Relaxed surfaces of GeTi3O16Sn8 (C222)

Miller indices refer to the conventional cell with roughly a = 12.0 Å, b = 12.0 Å, c = 5.9 Å. A slab's termination, or an adsorbate's site, needn't be the most stable one. Unless it was free, the lattice is the bulk crystal's, which may come from another functional.

A (100) slab (2 Ge, 32 O, 16 Sn and 6 Ti atoms), relaxed in r2SCAN:
56
Lattice="5.8974 0 0 0 12.0656 0 0 0 26.4488" pbc="T T F"
Sn 1.478 1.37 7.855
Sn 4.419 10.696 7.855
O 2.949 0 8.326
O 0 0 8.418
O 4.41 5.855 8.939
O 1.487 6.211 8.939
Sn 4.416 3.125 9.048
Sn 1.482 8.941 9.048
Ti 0 6.033 10.027
O 1.451 1.322 10.067
O 5.896 4.043 10.142
Ti 2.949 6.033 10.051
O 0.001 8.022 10.142
O 4.447 10.743 10.067
O 2.969 4.036 10.208
O 2.928 8.03 10.208
Ge 0 0 10.322
Ti 2.949 0 10.359
O 4.46 1.274 10.377
O 1.437 10.792 10.377
Sn 1.45 3.349 11.44
Sn 4.447 8.717 11.44
O 1.455 5.781 11.531
O 4.443 6.285 11.531
O 0 0 12.175
O 2.949 0 12.247
Sn 4.445 4.922 13.178
Sn 1.453 7.143 13.178
Sn 4.445 1.11 13.271
Sn 1.453 10.955 13.271
O 2.949 6.033 14.202
O 0 6.033 14.273
O 1.455 0.252 14.918
O 4.443 11.814 14.918
Sn 1.45 2.684 15.009
Sn 4.447 9.381 15.009
O 4.46 4.759 16.072
Ge 0 6.033 16.127
Ti 2.949 6.033 16.089
O 1.437 7.307 16.072
O 2.969 1.997 16.24
O 2.928 10.069 16.24
O 5.896 1.989 16.306
O 0.001 10.076 16.306
Ti 0 0 16.422
Ti 2.949 0 16.398
O 1.451 4.711 16.382
O 4.447 7.355 16.382
Sn 4.416 2.908 17.4
Sn 1.482 9.158 17.4
O 4.41 0.178 17.51
O 1.487 11.888 17.51
O 0 6.033 18.03
O 2.949 6.033 18.123
Sn 1.478 4.663 18.594
Sn 4.419 7.403 18.594

A (010) slab (2 Ge, 32 O, 16 Sn and 6 Ti atoms), relaxed in r2SCAN:
56
Lattice="5.8974 0 0 0 11.9825 0 0 0 26.5902" pbc="T T F"
Sn 4.422 1.362 7.816
Sn 1.476 10.62 7.816
O 0 0 8.303
O 2.949 0 8.313
Sn 1.438 3.223 9.078
O 1.418 5.834 9.06
O 4.48 6.149 9.06
Sn 4.46 8.76 9.078
O 4.426 1.335 10.047
O 1.472 10.648 10.047
Ti 2.949 5.991 10.054
O 2.94 4.02 10.245
O 2.958 7.963 10.245
Ti 0 0 10.331
Ti 2.949 0 10.337
O 0.018 4.082 10.319
Ge 0 5.991 10.271
O 5.88 7.901 10.319
O 1.473 1.291 10.382
O 4.424 10.692 10.382
Sn 4.401 3.295 11.502
Sn 1.496 8.687 11.502
O 4.478 5.757 11.624
O 1.419 6.225 11.624
O 0 0 12.243
O 2.949 0 12.258
Sn 1.466 1.111 13.294
Sn 1.466 4.88 13.297
Sn 4.431 7.102 13.297
Sn 4.431 10.871 13.294
O 0 5.991 14.347
O 2.949 5.991 14.332
O 4.478 0.234 14.966
O 1.419 11.749 14.966
Sn 4.401 2.696 15.088
Sn 1.496 9.286 15.088
O 1.473 4.701 16.208
O 4.424 7.282 16.208
Ge 0 0 16.319
O 0.018 1.909 16.271
O 2.94 1.971 16.346
Ti 0 5.991 16.26
Ti 2.949 5.991 16.254
O 2.958 10.011 16.346
O 5.88 10.073 16.271
Ti 2.949 0 16.536
O 4.426 4.656 16.543
O 1.472 7.326 16.543
O 1.418 0.158 17.53
Sn 1.438 2.769 17.512
Sn 4.46 9.214 17.512
O 4.48 11.825 17.53
O 0 5.991 18.287
O 2.949 5.991 18.277
Sn 4.422 4.629 18.774
Sn 1.476 7.353 18.774

A (111) slab (3 Ge, 48 O, 24 Sn and 9 Ti atoms), relaxed in r2SCAN with the first 28 atoms held:
84
Lattice="8.5023 0 0 0.0588 10.3473 0 0 0 28.4024" pbc="T T F"
O 7.168 1.104 12.226
O 5.687 6.321 12.196
O 5.295 3.64 12.26
O 7.729 8.708 12.379
Sn 1.398 3.297 12.486
Sn 5.554 8.382 12.575
Ge 0 0 12.992
Ti 4.281 5.174 12.992
Sn 1.269 7.165 13.414
Sn 5.655 1.847 13.497
O 3.445 6.853 13.623
O 1.003 1.497 13.703
O 2.874 4.026 13.788
O 1.393 9.243 13.757
O 7.499 0.142 14.643
O 7.122 2.822 14.623
O 5.678 7.994 14.624
O 5.117 5.176 14.786
Sn 2.906 10.173 14.898
Sn 7.293 4.871 15.004
Ti 8.502 1.681 15.415
Ti 4.281 6.854 15.415
Sn 3.007 3.659 15.85
Sn 7.163 8.718 15.902
O 0.832 3.361 16.088
O 3.266 8.387 16.145
O 1.38 0.539 16.207
O 2.883 5.714 16.205
O 5.098 2.996 7.131
O 7.828 7.988 7.336
O 5.689 0.306 7.528
Sn 1.613 9.839 7.477
Sn 5.361 4.977 7.602
Sn 1.452 3.93 7.807
O 7.501 5.045 7.76
Ti 4.626 1.592 8.106
Ge 8.214 6.564 8.26
Sn 6.013 8.752 8.288
O 2.878 0.753 8.462
O 1.388 5.927 8.518
O 3.081 3.635 8.989
O 1.394 8.818 9.189
O 5.452 4.656 9.698
O 7.218 9.712 9.747
O 5.19 1.86 9.879
O 7.617 7.029 9.894
Sn 2.904 6.785 9.999
Sn 7.359 1.421 10.147
Ti 4.107 3.52 10.508
Ti 0.117 8.641 10.573
Sn 2.93 0.251 10.742
Sn 6.984 5.138 11.063
O 0.819 0.009 11.292
O 2.868 2.247 11.369
O 3.215 5.038 11.351
O 1.451 7.42 11.35
O 5.701 9.778 16.998
O 7.151 4.52 17.063
O 5.351 7 17.076
O 7.658 1.724 17.208
Sn 1.552 6.834 17.367
Sn 5.518 1.424 17.612
Ge 8.476 3.387 17.792
Ti 4.437 8.494 17.864
Sn 1.185 0.213 18.264
O 0.967 4.898 18.433
Sn 5.644 5.146 18.425
O 3.377 10.188 18.469
O 1.258 2.29 18.664
O 3.101 7.357 18.694
O 7.398 3.496 19.359
O 5.362 8.589 19.469
O 5.731 1.003 19.778
O 6.95 6.147 19.849
Sn 2.663 3.265 20.012
Ti 0.197 5.245 20.107
Ti 3.97 0.024 20.234
O 0.993 6.813 20.502
Sn 7.094 8.104 20.465
Sn 7.423 1.869 20.629
O 2.973 1.378 20.773
Sn 3.105 7.047 20.795
O 0.976 3.992 21.109
O 3.328 9.057 21.201

A (110) slab (2 Ge, 32 O, 16 Sn and 6 Ti atoms), relaxed in r2SCAN with the first 34 atoms held:
56
Lattice="5.8974 0 0 0 8.5023 0 0 0 33.1826" pbc="T T F"
O 0 7.168 11.549
Sn 4.434 3.007 11.583
O 2.949 7.122 11.595
O 0 2.883 13.069
O 2.949 2.874 13.06
Sn 4.43 7.293 13.061
Sn 1.463 1.398 13.203
O 4.424 5.117 13.437
O 1.473 5.295 13.614
Ti 0 4.281 14.457
Ti 2.949 4.281 14.457
O 1.473 3.266 15.3
O 4.424 3.445 15.477
Sn 1.463 7.163 15.711
O 0 5.678 15.844
Sn 4.43 1.269 15.852
O 2.949 5.687 15.853
O 2.949 1.439 17.318
Sn 4.434 5.554 17.33
O 0 1.393 17.364
Sn 1.467 2.906 17.478
O 4.459 7.729 17.711
O 1.438 7.558 17.883
Ge 0 0.059 18.708
Ti 2.949 0.059 18.708
O 1.438 1.062 19.533
O 4.459 0.891 19.705
Sn 1.467 5.714 19.937
Sn 4.434 3.066 20.085
O 0 7.227 20.051
O 2.949 7.181 20.097
O 0 2.942 21.571
O 2.949 2.933 21.562
Sn 4.43 7.351 21.564
Sn 4.492 0.499 7.499
O 2.976 1.257 8.694
O 0 1.264 8.818
Sn 1.526 2.614 9.231
O 4.481 7.675 9.192
O 1.426 7.539 9.487
Ti 2.936 8.333 10.106
Ge 5.885 8.493 10.237
O 1.452 1.175 10.954
O 4.489 0.852 11.211
Sn 1.453 5.665 11.39
Sn 1.462 1.462 21.745
O 4.434 5.204 21.922
O 1.465 5.542 22.211
Ti 2.942 4.26 22.979
Ti 5.894 4.268 22.985
O 1.475 3.358 23.659
O 4.416 3.555 23.994
Sn 1.468 6.992 23.962
O 2.955 5.652 24.436
O 5.893 5.641 24.455
Sn 4.413 4.903 25.69

A (101) slab (4 Ge, 64 O, 32 Sn and 12 Ti atoms), relaxed in r2SCAN with the first 40 atoms held:
112
Lattice="12.0656 0 0 0 13.3551 0 0 0 25.4552" pbc="T T F"
Sn 7.187 3.44 11.347
Ge 0 0 11.405
O 4.064 0 11.405
Ti 6.033 0 11.405
O 8.002 0 11.405
Sn 10.912 3.231 11.45
Ti 0 6.678 11.405
O 1.982 6.678 11.405
Ti 6.033 6.678 11.405
O 10.084 6.678 11.405
Sn 10.912 10.124 11.36
Sn 7.187 9.915 11.463
O 5.907 1.829 12.147
O 0.126 8.507 12.149
Sn 3.104 1.67 12.213
Sn 2.929 8.358 12.234
O 0 11.656 12.241
O 6.033 4.921 12.269
O 10.773 0.744 12.641
O 1.293 0.526 12.749
O 7.326 7.454 12.707
O 4.74 7.236 12.814
O 0 3.059 13.186
Sn 9.137 6.309 13.242
O 6.033 9.678 13.214
Sn 8.962 12.977 13.221
O 11.94 6.151 13.308
O 6.159 12.828 13.306
Sn 4.879 4.749 14.005
Sn 1.154 11.42 13.992
Ti 0 1.302 14.05
O 4.051 1.302 14.05
Ti 6.033 1.302 14.05
O 8.015 1.302 14.05
Sn 1.154 4.539 14.108
Ti 0 7.98 14.05
O 1.969 7.98 14.05
Ge 6.033 7.98 14.05
O 10.097 7.98 14.05
Sn 4.879 11.21 14.096
Sn 8.348 11.209 6.896
Sn 9.899 4.12 6.994
O 11.86 0.086 7.816
O 6.209 6.265 7.778
O 8.095 3.979 7.961
O 6.647 10.447 8.034
O 10.09 11.193 8.007
O 11.669 3.492 8.246
O 10.382 5.791 8.199
O 7.738 12.796 8.16
Sn 5.122 2.021 8.48
O 4.328 12.359 8.519
O 1.769 5.556 8.565
Sn 5.167 7.891 8.604
Sn 0.988 1.539 8.696
Ge 6.914 5.002 8.712
Ti 0.048 5.167 8.848
Ti 6.071 11.964 8.787
Ti 11.472 11.978 8.776
Sn 1.277 8.683 9.015
O 5.911 3.691 9.507
Sn 9.365 7.209 9.493
Sn 8.814 0.667 9.559
O 11.921 7.312 9.606
O 0.127 10.27 9.576
O 6.169 0.755 9.653
O 1.233 12.915 10.045
O 7.54 5.807 10.197
O 4.603 6.432 10.164
Sn 3.114 11.841 10.215
Sn 2.949 5.109 10.297
O 10.625 12.662 10.294
O 6.259 8.338 10.406
O 12.033 1.695 10.547
O 5.979 11.545 10.636
O 0.101 4.841 10.696
O 6.133 3.139 14.759
O 12.012 9.79 14.819
O 6 6.284 14.908
O 0.226 12.997 15.05
Sn 8.982 2.871 15.158
O 4.592 8.673 15.162
Sn 9.146 9.494 15.24
O 10.635 1.547 15.291
O 1.507 2.173 15.258
O 7.266 8.42 15.411
O 5.888 0.667 15.849
O 0.137 7.225 15.803
O 11.944 4.288 15.949
Sn 2.781 7.312 15.897
O 6.16 11.065 15.879
Sn 3.332 0.771 15.962
Sn 7.31 12.652 16.44
Ti 6.081 2.813 16.608
Ge 0.881 2.978 16.743
Ti 0.039 9.371 16.668
Ti 5.439 9.356 16.679
Sn 7.021 6.441 16.759
Sn 11.2 0.089 16.851
O 7.802 2.424 16.89
O 10.361 8.976 16.937
Sn 11.155 5.959 16.975
O 5.636 4.488 17.209
O 4.349 2.188 17.256
O 1.705 8.539 17.295
O 4.057 10.142 17.448
O 0.614 10.888 17.421
O 2.062 4.001 17.494
O 5.828 7.894 17.639
O 0.176 1.715 17.677
Sn 3.866 3.86 18.461
Sn 2.316 10.126 18.559

A (201) slab (3 Ge, 48 O, 24 Sn and 9 Ti atoms), relaxed in r2SCAN with the first 35 atoms held:
84
Lattice="10.3474 0 0 3.3128 9.8028 0 0 0 28.395" pbc="T T F"
O 9.203 6.604 11.553
Sn 10.505 1.534 11.743
O 10.295 8.979 11.771
Sn 8.469 4.657 11.907
O 11.943 6.979 11.942
O 13.114 9.41 12.153
Sn 6.671 1.183 12.639
O 5.142 3.535 12.752
O 4.617 0.89 12.881
Ti 3.469 2.489 12.881
O 2.321 4.089 12.881
Ge 10.299 7.391 12.881
O 1.942 1.239 13.01
Sn 6.995 8.84 13.123
O 7.485 5.371 13.609
O 10.163 5.702 13.821
Sn 3.127 8.249 13.855
Sn 5.435 5.32 14.019
O 8.796 7.904 13.991
O 11.395 8.177 14.209
Sn 11.936 4.745 14.724
O 3.316 2.535 14.852
Ti 1.788 1.283 14.983
O 10.98 2.894 14.983
Ti 8.619 6.185 14.983
O 6.257 9.476 14.983
O 0.114 0.236 15.113
Sn 8.921 2.581 15.241
O 5.842 4.192 15.756
Sn 10.457 8.924 15.946
O 6.933 6.567 15.974
Sn 5.108 2.245 16.11
O 8.582 4.567 16.144
O 9.752 6.998 16.356
Sn 6.623 8.573 16.842
O 13.112 9.448 7.358
Sn 12.329 7.499 7.741
O 7.55 3.459 8.136
O 5.716 6.188 8.411
Sn 6.707 1.714 8.674
Ti 7.153 5.117 8.727
O 8.646 6.072 8.809
Ge 10.256 0.055 8.964
O 4.863 3.059 8.963
Sn 3.406 1.428 9.231
O 10.946 7.915 9.321
O 3.2 8.075 9.552
O 1.178 0.966 9.744
Sn 8.86 7.832 9.808
O 8.847 0.553 9.934
Sn 5.12 6.985 10.222
O 6.69 4.878 10.594
Ti 5.143 3.639 10.702
O 3.997 5.269 10.71
O 6.375 2.095 10.779
Ti 11.899 8.62 10.842
O 3.386 2.549 10.965
Sn 1.938 4.98 11.014
O 1.792 1.131 16.941
O 9.264 1.701 17.117
Ge 6.934 4.964 17.078
O 4.595 8.273 17.101
Ti 0.192 0.169 17.182
O 12.26 8.536 17.163
Sn 3.602 6.471 17.349
O 4.063 2.968 17.724
Sn 2.056 3.214 18.149
O 6.773 3.404 18.121
O 5.451 5.658 18.085
Sn 10.041 5.953 18.166
O 7.949 5.821 18.467
O 10.205 0.065 18.972
Sn 8.568 2.33 19.002
Ti 12.099 8.573 18.986
O 10.429 7.747 19.175
O 7.657 0.442 19.336
Ti 5.105 3.6 19.286
O 2.921 7.05 19.364
Sn 6.465 6.649 19.712
Sn 5.726 0.034 19.818
O 3.192 4.013 19.784
O 5.484 2.097 20.104
O 5.425 5.035 20.58
Sn 3.346 5.661 20.992

A (101) slab (4 Ge, 64 O, 32 Sn and 12 Ti atoms), relaxed in r2SCAN:
112
Lattice="12.0656 0 0 0 13.3551 0 0 0 25.2407" pbc="T T F"
O 4.537 1.8 7.401
O 1.237 8.471 7.712
Sn 9.506 0.855 7.821
O 6.409 4.093 7.79
Sn 8.745 7.553 7.828
O 11.741 10.961 7.83
O 6.715 7.435 8.104
O 11.514 0.755 8.216
Sn 4.713 13.292 8.211
Sn 5.271 5.844 8.336
O 4.499 9.323 8.374
O 1.606 2.664 8.507
Ge 5.586 2.727 8.466
O 8.301 9.428 8.535
Sn 0.867 12.535 8.507
O 9.915 2.723 8.573
Sn 1.26 6.628 8.647
Ti 0.134 9.465 8.731
Ti 6.205 9.265 8.823
Ti 11.966 2.587 8.943
O 6.189 1.137 9.213
O 6.362 11.095 9.378
Sn 9.127 4.413 9.508
O 11.776 4.417 9.501
O 11.698 7.602 9.498
Sn 9.098 11.112 9.487
O 4.653 3.493 9.807
O 1.327 10.179 9.979
Sn 3.289 9.05 10.087
Sn 2.762 2.373 10.239
O 10.756 9.991 10.214
O 7.513 3.328 10.344
O 5.971 5.749 10.337
O 0.07 12.411 10.484
O 6.007 8.826 10.592
O 0.063 2.15 10.718
O 4.101 10.664 11.127
Sn 7.156 0.914 11.174
Ti 6.081 4.027 11.212
Ti 6.108 10.839 11.194
O 1.969 4.011 11.264
Ti 12.022 4.16 11.332
Sn 7.243 7.125 11.314
Ge 12.056 10.738 11.349
O 8.092 10.781 11.3
Sn 10.832 0.45 11.404
O 10.047 4.155 11.394
Sn 10.865 7.548 11.427
O 5.895 12.558 11.933
O 5.843 2.264 12.049
Sn 3.088 12.314 12.009
Sn 2.956 5.696 12.092
O 0.149 5.89 12.065
O 0.094 9.034 12.169
O 10.777 11.52 12.54
O 7.304 4.879 12.584
O 4.744 4.606 12.701
O 1.271 11.248 12.656
O 6.127 7.093 13.072
Sn 8.989 10.43 13.149
O 11.876 0.507 13.192
Sn 9.121 3.812 13.231
O 6.182 10.236 13.175
O 11.928 3.569 13.308
Sn 4.8 2.321 13.836
Sn 4.832 8.579 13.814
O 4.015 11.972 13.847
O 2.059 5.345 13.941
Ge 6.023 5.389 13.892
Sn 1.21 9.001 13.926
Ti 5.989 11.967 13.909
Ti 0.076 5.287 14.046
Ti 0.048 12.1 14.029
O 8.002 12.115 13.977
Sn 1.124 1.857 14.066
O 10.134 5.462 14.114
O 6.096 0.622 14.523
O 12.039 7.3 14.648
O 6.103 3.716 14.757
O 12.003 10.377 14.904
O 1.48 12.798 14.896
Sn 8.794 0.399 15.001
O 4.723 6.136 15.027
Sn 9.322 7.077 15.153
O 7.36 5.947 15.262
O 10.686 12.633 15.433
O 5.665 8.524 15.743
Sn 3.094 11.713 15.732
O 5.744 11.709 15.74
Sn 3.065 5.014 15.753
O 0.33 5.031 15.863
O 0.156 1.634 16.027
Ti 5.933 0.184 16.297
Ti 0.172 6.861 16.418
Ti 6.166 6.662 16.509
Sn 7.293 9.498 16.593
O 3.882 0.048 16.667
O 7.639 0.107 16.734
Sn 6.9 3.592 16.733
O 2.268 6.699 16.706
Ge 11.618 0.044 16.774
O 10.532 6.803 16.867
Sn 11.304 10.283 16.904
O 5.481 2.016 17.025
Sn 10.746 2.834 17.029
O 0.682 8.691 17.137
Sn 3.473 1.916 17.42
O 5.709 5.166 17.411
Sn 2.712 8.573 17.413
O 7.27 7.656 17.529
O 0.376 12.033 17.451
O 10.57 0.972 17.84

A (131) slab (4 Ge, 64 O, 32 Sn and 12 Ti atoms), relaxed in r2SCAN with the first 56 atoms held:
112
Lattice="10.3474 0 0 -3.5768 12.8672 0 0 0 29.579" pbc="T T F"
O 5.191 0.895 11.832
O 2.313 10.688 11.876
O 5.053 10.233 12.166
O 2.369 0.659 12.349
Ti 5.198 2.796 12.382
O 8.026 4.934 12.415
Ge 3.409 9.23 12.382
Sn -1.94 11.589 12.623
O 5.352 4.738 12.732
O 1.907 8.04 12.663
Sn -0.267 5.113 12.751
O 4.506 7.772 12.888
Sn 6.585 8.104 13.029
Sn 8.517 1.5 13.099
Sn 3.567 5.921 13.273
Sn 1.906 12.165 13.328
O 3.956 12.557 13.46
Sn 1.983 2.285 13.602
O 6.726 2.675 13.634
O 6.635 12.283 13.741
Sn 0.105 8.704 13.754
O 4.042 2.475 13.96
Ti 6.878 4.615 13.983
O -0.633 6.755 14.006
Ti 5.09 11.049 13.983
O 3.405 10.001 14.159
O 6.885 6.515 14.532
O 6.224 9.54 14.506
O 8.552 4.533 15.034
O 9.251 1.458 15.078
O 1.644 1.003 15.368
Ge 0 0 15.584
O 5.73 4.296 15.55
Ti -1.788 6.434 15.584
O 1.04 8.571 15.617
Sn 4.998 2.359 15.825
O -1.634 8.375 15.934
O 5.268 11.677 15.865
Sn 3.094 8.75 15.953
O -2.481 11.409 16.09
Sn -0.401 11.742 16.231
Sn 1.531 5.137 16.301
Sn 8.844 2.935 16.53
Sn 6.929 9.558 16.475
O 0.547 3.327 16.662
Sn 5.344 5.922 16.804
O -0.26 6.312 16.836
O 3.225 3.054 16.943
Sn 3.466 12.341 16.956
Ti 1.681 1.819 17.185
O 7.404 6.112 17.162
Ti -0.108 8.252 17.185
O 2.728 10.392 17.208
O -0.005 0.771 17.361
O 2.814 0.31 17.708
O -0.102 10.152 17.734
Sn 2.985 1.572 7.699
O -1.345 12.569 7.653
O -0.931 6.745 8.527
O -1.457 10.014 8.636
O 1.733 6.449 9.125
O 4.526 1.286 9.174
Ti -1.571 11.666 9.191
O 1.075 4.063 9.43
Ge 0.025 5.607 9.452
O 1.918 1.421 9.636
Sn 3.136 4.766 9.582
Sn -0.205 2.477 9.799
O 9.013 4.317 9.796
Sn -1.42 8.295 9.796
Sn 1.633 10.599 9.861
Sn 6.427 1.128 9.963
O 0.577 8.848 10.232
Sn 5.964 10.058 10.247
O -0.163 11.92 10.379
Sn 7.12 4.999 10.516
O 3.28 8.685 10.591
O -2.978 11.542 10.612
Ti 3.338 1.137 10.746
Ti 1.881 7.471 10.71
O 6.399 3.024 10.822
O 0.043 6.391 11.102
O 2.893 5.863 11.324
O 3.576 2.899 11.356
O 1.504 8.159 18.194
O 2.219 5.105 18.289
O 4.954 4.656 18.499
O -1.349 8.09 18.742
Ge 3.295 3.602 18.767
Ti 1.772 9.889 18.804
O 1.911 2.336 18.995
O 4.547 12.24 18.953
Sn 8.176 6.179 19.105
O 1.732 11.985 19.165
Sn 9.998 0.076 19.297
O 4.52 2.25 19.256
Sn -1.338 9.996 19.547
Sn 6.566 2.76 19.643
Sn 3.443 0.543 19.715
O 6.197 6.851 19.661
O 3.165 9.537 19.952
Sn 1.908 6.044 20.17
Ti 5.014 5.404 20.252
O 3.285 4.431 20.432
O 0.545 9.802 20.367
Ti 3.104 12.266 20.351
Sn 5.093 8.534 20.479
O 6.58 1.072 20.837
O 3.859 6.924 20.789
O 6.098 4.286 21.04
Sn 1.996 9.53 21.894
O 2.836 11.369 21.883
